Relaxed structures from a DFT study of Zr(NEtMe)4 adsorbed on TiN(111), with a full layer of O in the places of the next N

They can include metastable forms and reference structures, such as a clean host or a free molecule. Learned potentials proposed many of the starting structures, and made any amorphous part.

A slab (C12H32N61O38Ti76Zr), relaxed in vdW-DF2 with the first 76 atoms held:
220
Lattice="13.3432 0 0 -6.6716 11.5556 0 0 0 33.8184" pbc="T T F"
O 1.756 0.203 5.124
O 7.023 0.811 5.124
O 12.289 1.419 5.124
O 4.214 2.027 5.124
O 9.48 2.636 5.124
O 1.405 3.243 5.124
O 6.671 3.852 5.124
O -1.405 4.46 5.124
O 3.862 5.069 5.124
O 9.13 5.676 5.124
O 1.054 6.285 5.124
O 6.321 6.893 5.124
O -1.756 7.5 5.124
O 3.511 8.109 5.124
O -4.564 8.717 5.124
O 0.702 9.326 5.124
O 5.97 9.933 5.124
O -2.107 10.542 5.124
O 3.16 11.15 5.124
Ti 3.511 0.406 6.098
Ti 8.778 1.014 6.098
Ti 0.702 1.622 6.098
Ti 5.97 2.23 6.098
Ti 11.236 2.838 6.098
Ti 3.16 3.446 6.098
Ti 8.427 4.055 6.098
Ti 0.351 4.663 6.098
Ti 5.618 5.271 6.098
Ti -2.457 5.879 6.098
Ti 2.809 6.487 6.098
Ti 8.076 7.096 6.098
Ti 0 7.703 6.098
Ti 5.267 8.312 6.098
Ti -2.809 8.92 6.098
Ti 2.458 9.529 6.098
Ti -5.618 10.136 6.098
Ti -0.352 10.745 6.098
Ti 4.916 11.353 6.098
N 0 0 7.348
N 5.268 0.609 7.348
N 10.534 1.216 7.348
N 2.458 1.824 7.348
N 7.725 2.433 7.348
N -0.352 3.041 7.348
N 4.916 3.649 7.348
N 10.183 4.257 7.348
N 2.107 4.866 7.348
N 7.373 5.473 7.348
N -0.702 6.082 7.348
N 4.564 6.69 7.348
N -3.511 7.299 7.348
N 1.756 7.906 7.348
N 7.023 8.515 7.348
N -1.054 9.123 7.348
N 4.214 9.73 7.348
N -3.862 10.339 7.348
N 1.405 10.947 7.348
Ti 1.756 0.203 8.597
Ti 7.023 0.811 8.597
Ti 12.289 1.419 8.597
Ti 4.214 2.027 8.597
Ti 9.48 2.636 8.597
Ti 1.405 3.243 8.597
Ti 6.671 3.852 8.597
Ti -1.405 4.46 8.597
Ti 3.862 5.069 8.597
Ti 9.13 5.676 8.597
Ti 1.054 6.285 8.597
Ti 6.321 6.893 8.597
Ti -1.756 7.5 8.597
Ti 3.511 8.109 8.597
Ti -4.564 8.717 8.597
Ti 0.702 9.326 8.597
Ti 5.97 9.933 8.597
Ti -2.107 10.542 8.597
Ti 3.16 11.15 8.597
N 3.512 0.397 9.848
N 8.77 1.009 9.85
N 0.702 1.619 9.844
N 5.977 2.249 9.836
N 11.236 2.845 9.85
N 8.429 4.055 9.846
N 0.363 4.646 9.835
N -2.463 5.886 9.848
N 8.083 7.104 9.847
N -0.01 7.707 9.847
N 5.247 8.308 9.836
N -2.809 8.918 9.844
N 2.455 9.528 9.846
N -5.612 10.138 9.849
N 3.159 3.438 9.851
N 5.627 5.273 9.85
N 2.803 6.496 9.85
N -0.354 10.739 9.851
N 4.92 11.35 9.852
Ti 5.286 0.655 11.047
Ti 10.526 1.219 11.048
Ti -0.677 6.04 11.044
Ti 2.458 1.79 11.085
Ti 7.729 2.446 11.092
Ti -0.339 3.024 11.092
Ti 4.91 3.658 11.093
Ti 10.179 4.277 11.102
Ti 2.12 4.87 11.079
Ti 7.404 5.499 11.081
Ti 4.559 6.678 11.087
Ti 1.716 7.921 11.091
Ti 6.971 8.515 11.051
Ti 4.2 9.728 11.093
Ti -3.825 10.294 11.146
Ti 1.394 10.931 11.103
Ti -6.657 11.553 11.1
Ti -3.494 7.35 11.157
Ti -1.109 9.119 11.152
N 4.23 2.025 12.349
N 1.41 3.231 12.348
N -1.395 4.464 12.343
N 9.128 5.673 12.35
N 1.046 6.274 12.343
N 6.314 6.904 12.35
N -1.719 7.448 12.301
N -4.628 8.71 12.3
N 5.965 9.916 12.35
N -2.08 10.6 12.299
N 1.75 0.211 12.351
N 7.009 0.821 12.353
N 12.288 1.414 12.35
N 9.484 2.632 12.351
N 6.677 3.863 12.351
N 3.861 5.069 12.355
N 3.497 8.111 12.351
N 0.708 9.324 12.355
N 3.155 11.154 12.353
Ti 3.532 0.366 13.523
Ti -2.449 5.917 13.54
Ti 8.103 7.126 13.533
Ti -0.05 7.707 13.534
Ti -5.582 10.103 13.521
Ti -0.395 10.724 13.529
Ti 8.79 0.999 13.629
Ti 11.218 2.836 13.61
Ti 3.151 3.454 13.607
Ti 5.63 5.261 13.62
Ti 2.82 6.482 13.618
Ti 4.922 11.362 13.601
Ti 0.73 1.599 13.74
Ti 5.953 2.177 13.715
Ti 8.433 4.088 13.674
Ti 0.318 4.705 13.656
Ti 5.322 8.322 13.701
Ti 2.422 9.508 13.719
O 0.002 0.011 14.564
O 5.264 0.603 14.595
O 10.532 1.218 14.569
O 2.449 1.824 14.57
O 7.718 2.44 14.568
O -0.34 3.033 14.562
O 4.926 3.638 14.566
O 10.179 4.254 14.563
O 2.09 4.865 14.565
O 7.375 5.47 14.567
O -0.706 6.08 14.581
O 4.569 6.701 14.566
O 1.757 7.904 14.57
O 7.026 8.515 14.592
O 4.202 9.718 14.566
O 1.412 10.942 14.566
O -1.053 9.116 14.739
O -3.858 10.341 14.69
O -3.509 7.289 14.75
Ti -2.814 8.927 15.261
H 9.217 5.737 16.727
H 0.76 6.689 16.7
H -0.027 4.415 16.771
H 10.896 3.844 17.008
H 8.277 8.339 17.03
H -0.451 10.168 16.952
H -4.94 10.103 17.08
H -2.815 11.198 17.168
N -3.051 9.078 17.333
H 7.606 5.919 17.413
C -4.561 9.174 17.516
H 8.499 4.393 17.611
C 8.596 5.486 17.595
H -1.416 2.578 17.663
C -0.52 4.537 17.741
C 0.385 6.797 17.721
C -1.739 3.612 17.804
C -2.454 10.395 17.823
N -0.829 5.972 17.942
H 0.175 7.862 17.876
C -0.923 10.436 17.898
H -0.612 11.455 18.139
H 1.186 6.514 18.419
H 0.218 4.237 18.503
Zr -2.43 7.115 18.547
H -4.819 9.167 18.581
H -0.546 9.78 18.686
H 11.091 3.685 18.767
N 9.218 5.99 18.842
H -2.871 10.593 18.818
H 6.448 5.998 19.455
H 8.386 4.486 20.061
C 8.514 5.579 20.071
C 7.134 6.247 20.266
H 7.233 7.335 20.305
N -1.894 7.817 20.42
H 0.172 7.445 20.453
H -3.848 8.638 20.607
H 9.153 5.814 20.927
H 6.683 5.91 21.203
C -0.63 7.646 21.167
C -2.926 8.542 21.19
H -2.589 9.556 21.447
H -0.864 5.547 21.694
H -0.377 8.589 21.673
H -3.19 8.027 22.122
C -0.675 6.498 22.198
H 0.278 6.425 22.727
H -1.46 6.654 22.942
